Relaxed structures from a DFT study of S on As's site at the Ga core of the 30° Shockley partial in GaAs (F-43m)

They can include metastable forms and reference structures, such as a clean host or a free molecule. Learned potentials proposed many of the starting structures, and made any amorphous part.

The defect in the dipole's cell (As287Ga288S, net moment 1 μB), relaxed in r2SCAN:
576
Lattice="21.4436 -19.6645 0.9696 20.3312 19.6645 -0.8532 0 0 16.0337" pbc="T T T"
As 12.493 9.404 -0.362
Ga 28.723 10.228 -0.284
As 17.195 6.131 -0.187
As 24.149 6.124 -0.153
Ga 19.514 6.941 -0.153
Ga 26.45 6.945 -0.203
As 19.488 9.394 -0.164
As 26.426 9.392 -0.208
Ga 14.827 10.214 -0.236
Ga 21.804 10.209 -0.156
As 14.852 12.677 -0.207
Ga 17.26 3.679 -0.124
Ga 24.216 3.674 -0.1
As 21.806 12.663 -0.119
Ga 17.185 13.485 -0.131
Ga 24.117 13.48 -0.146
As 24.138 15.933 -0.069
Ga 15.214 0.408 0.04
As 17.246 15.941 -0.044
Ga 19.576 16.776 -0.014
As 12.967 -0.461 0.111
Ga 26.862 -2.862 0.237
Ga 12.99 -2.921 0.277
As 29.295 -6.935 0.401
As 31.646 -3.586 0.399
Ga 10.735 -6.304 0.468
Ga 31.623 -6.072 0.495
As 10.759 -3.898 0.473
As 8.396 -7.007 0.6
Ga 6.105 -2.902 0.731
Ga 34.002 -2.818 0.867
As 6.139 -0.43 0.89
Ga 3.899 0.439 0.979
As 41.2 -0.424 1.108
Ga 38.918 0.411 1.168
As 4.217 2.883 1.21
As 34.165 -0.377 1.293
Ga 6.585 3.679 1.281
As 6.637 6.14 1.374
Ga 34.494 3.759 1.516
As 34.531 6.195 1.542
Ga 8.982 6.927 1.553
Ga 11.327 10.25 1.615
As 11.428 2.806 1.676
As 32.205 2.976 1.656
As 13.689 6.128 1.717
Ga 29.904 6.993 1.677
As 29.897 9.43 1.691
As 9.584 -0.626 1.773
Ga 13.745 3.669 1.792
As 27.62 6.137 1.789
Ga 16.016 6.944 1.802
As 16 9.402 1.783
As 22.962 9.392 1.844
Ga 18.325 10.212 1.838
Ga 25.27 10.208 1.807
As 25.267 12.656 1.839
As 18.438 2.857 1.905
As 25.388 2.856 1.904
Ga 20.747 3.672 1.916
Ga 27.682 3.686 1.851
As 20.681 6.124 1.86
Ga 22.99 6.94 1.853
As 18.339 12.669 1.876
Ga 20.659 13.487 1.896
As 23.221 -0.42 2.047
As 30.04 -0.415 1.96
Ga 11.774 0.388 2.047
Ga 25.518 0.403 2.011
As 20.706 15.943 1.98
Ga 23.023 16.775 1.964
As 16.3 -0.419 2.091
Ga 18.589 0.407 2.057
As 18.707 -16.788 2.202
Ga 21.028 -15.956 2.174
As 21.047 -3.685 2.188
Ga 16.416 -2.871 2.207
Ga 23.357 -2.871 2.191
As 21.102 -13.502 2.252
Ga 16.505 -12.663 2.315
Ga 23.426 -12.685 2.264
As 16.506 -10.216 2.335
As 23.449 -10.228 2.29
Ga 18.816 -9.403 2.291
Ga 25.775 -9.416 2.335
As 18.794 -6.952 2.272
As 25.767 -6.958 2.307
Ga 14.165 -6.161 2.343
Ga 21.105 -6.138 2.256
As 14.127 -3.711 2.292
As 28.05 -3.682 2.285
Ga 30.37 -2.832 2.324
Ga 28.092 -6.14 2.379
Ga 9.566 -3.014 2.409
Ga 32.17 0.637 2.379
As 30.448 -10.259 2.481
Ga 11.883 -9.446 2.463
As 11.874 -7.012 2.485
As 32.793 -6.936 2.535
Ga 7.24 -6.196 2.622
As 7.255 -3.755 2.68
Ga 35.135 -6.155 2.759
As 35.191 -3.697 2.848
Ga 7.496 0.401 2.78
Ga 37.546 -2.894 2.942
As 2.811 -0.424 2.979
Ga 0.533 0.42 3.039
As 37.785 -0.439 3.157
Ga 35.508 0.361 3.257
As 7.8 2.822 3.272
As 35.615 2.853 3.463
Ga 10.178 3.588 3.608
As 10.163 6.074 3.587
Ga 33.381 7.001 3.565
As 12.495 9.406 3.647
Ga 31.075 3.847 3.676
As 31.055 6.259 3.677
Ga 12.493 6.929 3.696
Ga 28.738 10.228 3.719
As 14.936 2.854 3.838
As 28.84 2.858 3.838
As 17.193 6.128 3.823
Ga 26.461 6.954 3.802
As 19.491 9.395 3.844
As 26.434 9.402 3.799
Ga 14.826 10.219 3.776
As 14.847 12.682 3.807
As 21.922 2.854 3.93
Ga 17.256 3.673 3.889
Ga 24.222 3.673 3.905
As 24.16 6.126 3.853
Ga 19.512 6.94 3.857
Ga 21.808 10.213 3.853
As 21.818 12.668 3.888
Ga 17.18 13.487 3.884
Ga 24.133 13.491 3.862
As 24.18 15.947 3.933
Ga 22.06 0.403 4.042
Ga 28.908 0.377 3.982
As 17.235 15.943 3.979
Ga 19.565 16.774 4.001
As 12.791 -0.439 4.133
As 19.766 -0.416 4.062
As 26.626 -0.425 4.057
Ga 15.091 0.406 4.061
As 22.173 -16.782 4.172
Ga 17.577 -15.96 4.234
Ga 24.51 -15.955 4.189
As 17.579 -3.688 4.214
As 24.531 -3.693 4.22
Ga 19.879 -2.867 4.182
As 17.641 -13.503 4.301
As 24.583 -13.499 4.27
Ga 19.953 -12.681 4.266
Ga 26.919 -12.691 4.338
As 19.968 -10.226 4.293
Ga 22.285 -9.411 4.291
As 15.33 -6.959 4.339
As 22.268 -6.956 4.271
Ga 17.633 -6.138 4.277
Ga 24.587 -6.147 4.296
Ga 12.948 -2.889 4.281
Ga 26.846 -2.87 4.254
As 13.052 -10.233 4.441
As 26.951 -10.227 4.353
Ga 15.353 -9.404 4.351
As 29.298 -6.937 4.408
As 31.658 -3.587 4.401
Ga 29.285 -9.413 4.46
Ga 10.689 -6.155 4.474
Ga 31.628 -6.073 4.501
As 10.656 -3.695 4.478
As 8.393 -6.993 4.607
Ga 6.169 -2.896 4.734
As 6.379 -0.433 4.832
Ga 34.037 -2.851 4.856
Ga 4.07 0.412 4.939
Ga 32.253 0.65 4.864
As 41.151 -0.425 5.14
Ga 38.866 0.413 5.211
As 4.242 2.87 5.207
As 34.371 -0.434 5.282
Ga 6.602 3.663 5.276
As 6.647 6.13 5.37
Ga 34.509 3.76 5.481
As 34.539 6.197 5.543
As 32.228 2.978 5.628
Ga 8.989 6.922 5.558
Ga 11.327 10.251 5.624
As 11.4 2.799 5.692
As 13.683 6.119 5.729
Ga 29.9 7.014 5.706
As 29.893 9.447 5.715
Ga 13.726 3.655 5.807
Ga 27.667 3.689 5.825
As 27.618 6.142 5.798
Ga 16.011 6.94 5.811
As 16 9.399 5.79
Ga 18.326 10.21 5.846
Ga 25.272 10.205 5.816
As 30.243 -0.353 5.947
As 18.442 2.858 5.914
As 25.377 2.856 5.917
Ga 20.752 3.671 5.926
As 20.684 6.124 5.868
Ga 22.994 6.938 5.858
As 22.964 9.389 5.852
As 18.345 12.666 5.881
As 25.265 12.652 5.853
Ga 20.666 13.489 5.901
Ga 18.587 0.407 6.042
Ga 25.483 0.402 6.047
As 20.722 15.944 5.98
Ga 23.041 16.782 5.96
As 16.297 -0.417 6.062
As 23.195 -0.423 6.074
Ga 11.598 0.373 6.128
As 18.714 -16.787 6.222
Ga 21.033 -15.956 6.191
As 21.041 -3.686 6.203
Ga 16.404 -2.868 6.205
Ga 23.35 -2.873 6.203
As 21.104 -13.501 6.263
Ga 16.509 -12.658 6.318
Ga 23.426 -12.679 6.275
As 16.507 -10.212 6.346
As 23.453 -10.223 6.298
Ga 18.816 -9.4 6.301
Ga 25.78 -9.41 6.345
As 25.777 -6.95 6.314
As 18.79 -6.949 6.286
Ga 14.159 -6.148 6.342
Ga 21.101 -6.138 6.268
As 14.112 -3.699 6.283
As 28.074 -3.662 6.288
Ga 30.398 -2.789 6.317
Ga 11.878 -9.427 6.445
As 11.864 -6.991 6.445
Ga 28.105 -6.126 6.384
As 30.451 -10.263 6.489
As 32.789 -6.935 6.546
Ga 7.237 -6.199 6.64
Ga 9.534 -2.965 6.566
As 7.241 -3.763 6.72
Ga 35.129 -6.151 6.778
As 35.173 -3.689 6.881
As 2.874 -0.417 6.929
Ga 7.408 0.406 6.936
Ga 37.525 -2.882 6.961
As 9.577 -0.601 7.039
Ga 0.587 0.418 7.004
As 37.699 -0.42 7.208
Ga 35.409 0.444 7.337
As 7.765 2.838 7.298
As 35.601 2.902 7.474
Ga 10.154 3.584 7.623
As 10.158 6.072 7.601
Ga 33.375 7.006 7.56
Ga 31.074 3.748 7.658
As 31.073 6.192 7.674
Ga 12.487 6.929 7.704
As 12.494 9.406 7.655
Ga 28.728 10.231 7.735
As 14.942 2.847 7.846
As 28.815 2.885 7.836
As 17.194 6.131 7.83
Ga 26.457 6.943 7.811
As 26.43 9.392 7.811
Ga 14.828 10.215 7.784
As 14.854 12.678 7.813
Ga 29 0.44 7.91
As 21.921 2.852 7.946
Ga 17.252 3.677 7.894
Ga 24.226 3.673 7.921
As 24.154 6.124 7.866
Ga 19.513 6.941 7.864
As 19.49 9.395 7.853
Ga 21.806 10.212 7.86
As 21.812 12.666 7.897
Ga 17.188 13.486 7.887
Ga 24.123 13.489 7.871
As 24.157 15.942 7.947
As 26.704 -0.411 8.033
As 17.251 15.943 7.973
Ga 19.584 16.777 8.002
As 12.899 -0.434 8.114
As 19.728 -0.415 8.078
Ga 15.159 0.397 8.064
Ga 22.027 0.4 8.06
As 22.189 -16.785 8.178
Ga 17.582 -15.954 8.246
Ga 24.524 -15.961 8.191
As 17.559 -3.682 8.223
As 24.542 -3.685 8.224
Ga 19.864 -2.866 8.192
As 17.642 -13.498 8.308
As 24.59 -13.503 8.272
Ga 19.955 -12.679 8.275
Ga 26.927 -12.701 8.338
As 19.972 -10.224 8.299
Ga 22.289 -9.408 8.299
As 15.313 -6.952 8.347
As 22.274 -6.953 8.277
Ga 17.62 -6.133 8.286
Ga 24.594 -6.141 8.301
Ga 12.953 -2.889 8.292
Ga 26.86 -2.861 8.252
As 13.033 -10.215 8.445
As 26.953 -10.235 8.359
Ga 15.341 -9.4 8.357
As 29.294 -6.939 8.417
As 31.64 -3.589 8.41
Ga 29.285 -9.416 8.466
Ga 10.727 -6.251 8.49
Ga 31.622 -6.074 8.511
As 10.718 -3.846 8.495
As 8.399 -7.001 8.62
Ga 6.127 -2.874 8.75
Ga 33.992 -2.816 8.879
As 6.211 -0.409 8.918
Ga 3.956 0.423 8.986
As 41.216 -0.424 9.122
Ga 38.93 0.411 9.18
As 4.224 2.877 9.226
As 34.161 -0.368 9.306
Ga 6.588 3.673 9.293
As 6.64 6.137 9.389
Ga 34.504 3.766 9.506
As 34.533 6.2 9.544
Ga 8.986 6.923 9.569
Ga 11.328 10.251 9.633
As 11.415 2.796 9.697
As 32.202 3.014 9.68
As 13.686 6.124 9.735
Ga 29.91 6.991 9.69
As 29.898 9.43 9.717
Ga 13.728 3.662 9.807
As 27.624 6.137 9.81
Ga 16.012 6.941 9.819
As 16 9.4 9.8
Ga 25.269 10.208 9.822
As 18.431 2.855 9.922
As 25.399 2.856 9.932
Ga 20.742 3.67 9.933
Ga 27.694 3.686 9.866
As 20.679 6.123 9.877
Ga 22.988 6.939 9.868
As 22.961 9.39 9.86
Ga 18.325 10.212 9.854
As 18.341 12.669 9.892
As 25.265 12.655 9.857
Ga 20.662 13.489 9.911
As 9.512 -0.609 9.953
As 30.045 -0.411 9.975
Ga 25.523 0.403 10.024
As 20.713 15.944 9.997
Ga 23.033 16.778 9.977
As 16.269 -0.416 10.115
As 23.224 -0.419 10.062
Ga 11.696 0.367 10.093
Ga 18.565 0.405 10.076
As 18.718 -16.789 10.231
Ga 21.038 -15.958 10.198
As 21.046 -3.684 10.203
Ga 16.397 -2.866 10.226
Ga 23.357 -2.871 10.207
As 21.107 -13.503 10.269
Ga 16.508 -12.659 10.323
Ga 23.431 -12.686 10.28
As 16.507 -10.213 10.347
As 23.452 -10.229 10.306
Ga 18.817 -9.4 10.305
Ga 25.778 -9.417 10.35
As 25.77 -6.958 10.322
As 18.792 -6.95 10.286
Ga 21.104 -6.136 10.272
As 14.103 -3.695 10.306
As 28.052 -3.679 10.3
Ga 30.373 -2.83 10.336
Ga 32.163 0.679 10.345
Ga 14.153 -6.145 10.362
Ga 28.095 -6.138 10.393
As 30.45 -10.261 10.499
Ga 11.877 -9.428 10.476
As 11.86 -6.99 10.505
Ga 9.547 -2.96 10.477
As 32.793 -6.934 10.552
Ga 7.236 -6.192 10.639
As 7.251 -3.756 10.706
Ga 35.134 -6.148 10.776
As 35.186 -3.685 10.865
Ga 7.525 0.397 10.908
Ga 37.546 -2.894 10.956
As 2.837 -0.421 10.991
Ga 0.554 0.418 11.052
As 37.787 -0.438 11.169
Ga 35.507 0.354 11.268
As 7.78 2.835 11.304
As 35.594 2.846 11.468
Ga 10.157 3.582 11.619
As 10.162 6.071 11.609
Ga 33.388 7.006 11.562
Ga 31.069 3.853 11.674
As 31.064 6.26 11.714
Ga 12.489 6.927 11.712
As 12.494 9.404 11.664
Ga 28.735 10.229 11.736
As 17.188 6.123 11.839
Ga 26.457 6.955 11.814
As 26.431 9.402 11.816
Ga 14.825 10.218 11.791
As 14.847 12.683 11.822
As 14.925 2.846 11.854
As 21.919 2.853 11.946
As 28.854 2.85 11.878
Ga 17.247 3.668 11.906
Ga 24.217 3.674 11.921
As 24.157 6.126 11.87
Ga 19.508 6.938 11.873
As 19.489 9.393 11.861
Ga 21.805 10.211 11.868
As 21.815 12.667 11.905
Ga 17.18 13.487 11.899
Ga 24.129 13.489 11.878
Ga 28.915 0.367 12.003
As 17.234 15.944 11.993
As 24.174 15.945 11.956
Ga 19.564 16.775 12.014
As 19.765 -0.418 12.071
As 26.63 -0.423 12.073
Ga 15.062 0.398 12.101
Ga 22.058 0.402 12.054
As 22.182 -16.784 12.193
Ga 24.517 -15.956 12.203
As 17.576 -3.69 12.225
As 24.534 -3.692 12.235
Ga 19.877 -2.869 12.196
As 12.75 -0.437 12.194
Ga 17.573 -15.959 12.256
As 17.639 -13.504 12.312
As 24.586 -13.5 12.287
Ga 19.955 -12.683 12.281
As 19.967 -10.227 12.306
Ga 22.286 -9.411 12.306
As 15.329 -6.96 12.349
As 22.269 -6.957 12.285
Ga 17.632 -6.14 12.292
Ga 24.59 -6.146 12.311
Ga 12.938 -2.884 12.311
Ga 26.851 -2.869 12.27
Ga 26.922 -12.69 12.35
As 13.051 -10.232 12.449
As 26.952 -10.225 12.369
Ga 15.354 -9.405 12.362
As 29.299 -6.934 12.425
As 31.656 -3.584 12.417
Ga 29.287 -9.411 12.476
Ga 10.683 -6.152 12.512
Ga 31.629 -6.074 12.519
As 10.646 -3.692 12.529
As 8.389 -6.994 12.625
Ga 6.161 -2.903 12.752
Ga 32.245 0.663 12.833
Ga 34.026 -2.84 12.873
As 6.344 -0.438 12.899
Ga 4.047 0.416 12.985
As 41.152 -0.424 13.148
Ga 38.866 0.413 13.222
As 4.239 2.875 13.229
As 34.364 -0.408 13.305
Ga 6.592 3.682 13.292
As 6.643 6.143 13.392
Ga 34.522 3.756 13.491
S 32.227 3.019 13.627
As 34.514 6.188 13.555
Ga 8.987 6.926 13.573
Ga 11.328 10.252 13.64
As 11.38 2.78 13.72
As 13.675 6.108 13.746
Ga 29.888 7.019 13.724
As 29.892 9.447 13.732
Ga 13.718 3.641 13.823
Ga 27.657 3.696 13.843
As 27.61 6.145 13.815
Ga 16.005 6.932 13.827
As 15.996 9.393 13.806
Ga 25.267 10.202 13.832
As 18.44 2.856 13.927
As 25.373 2.854 13.933
Ga 20.748 3.671 13.94
As 20.681 6.123 13.883
Ga 22.99 6.938 13.874
As 22.959 9.389 13.868
Ga 18.322 10.206 13.862
As 25.259 12.649 13.87
As 18.341 12.662 13.897
Ga 20.661 13.485 13.917
As 30.256 -0.321 13.977
As 20.712 15.941 13.998
Ga 23.028 16.779 13.977
As 16.315 -0.424 14.072
As 23.195 -0.425 14.086
Ga 18.6 0.406 14.054
Ga 25.481 0.401 14.061
As 18.71 -16.788 14.239
Ga 21.033 -15.954 14.206
As 21.041 -3.69 14.215
Ga 16.415 -2.875 14.222
Ga 23.351 -2.876 14.218
As 21.103 -13.499 14.278
Ga 16.505 -12.677 14.332
Ga 23.428 -12.677 14.289
As 23.454 -10.22 14.314
Ga 18.812 -9.41 14.316
As 18.789 -6.958 14.299
As 25.782 -6.943 14.331
Ga 21.101 -6.143 14.283
As 14.125 -3.713 14.293
As 28.087 -3.645 14.306
Ga 30.419 -2.774 14.342
Ga 11.62 0.371 14.253
As 16.499 -10.227 14.359
Ga 25.783 -9.405 14.361
Ga 14.167 -6.161 14.359
Ga 28.112 -6.115 14.401
As 30.45 -10.259 14.506
Ga 11.883 -9.447 14.461
As 11.875 -7.014 14.459
As 32.79 -6.934 14.563
Ga 9.529 -3.013 14.635
Ga 7.232 -6.212 14.654
As 7.227 -3.775 14.74
Ga 35.129 -6.147 14.79
As 35.171 -3.683 14.893
Ga 37.525 -2.881 14.976
As 2.841 -0.418 14.956
Ga 0.562 0.42 15.025
Ga 7.337 0.424 14.99
As 37.699 -0.419 15.22
As 9.512 -0.619 15.26
As 7.754 2.848 15.316
Ga 35.408 0.433 15.369
As 35.565 2.893 15.496
Ga 10.148 3.594 15.643
As 10.153 6.078 15.619
Ga 33.385 6.999 15.592
Ga 31.063 3.761 15.724
As 31.079 6.193 15.677
Ga 12.487 6.928 15.721
As 28.814 2.878 15.838
Ga 28.991 0.433 15.945
As 14.949 2.849 15.861
As 26.695 -0.411 16.049
As 21.916 2.851 15.958
As 19.739 -0.418 16.09
Ga 22.033 0.399 16.075
As 22.183 -16.783 16.195
Ga 24.518 -15.955 16.206
As 17.57 -3.69 16.238
As 24.543 -3.685 16.241
Ga 19.872 -2.869 16.207
Ga 17.562 -15.954 16.252
As 17.635 -13.5 16.327
As 24.586 -13.499 16.29
Ga 19.952 -12.681 16.291
As 19.969 -10.226 16.316
Ga 22.288 -9.409 16.315
As 22.274 -6.954 16.294
Ga 17.627 -6.141 16.302
Ga 24.594 -6.141 16.318
Ga 26.922 -12.694 16.358
As 26.951 -10.229 16.378
Ga 15.346 -9.412 16.374
As 15.322 -6.964 16.362
As 13.037 -10.227 16.461
Ga 29.284 -9.412 16.483
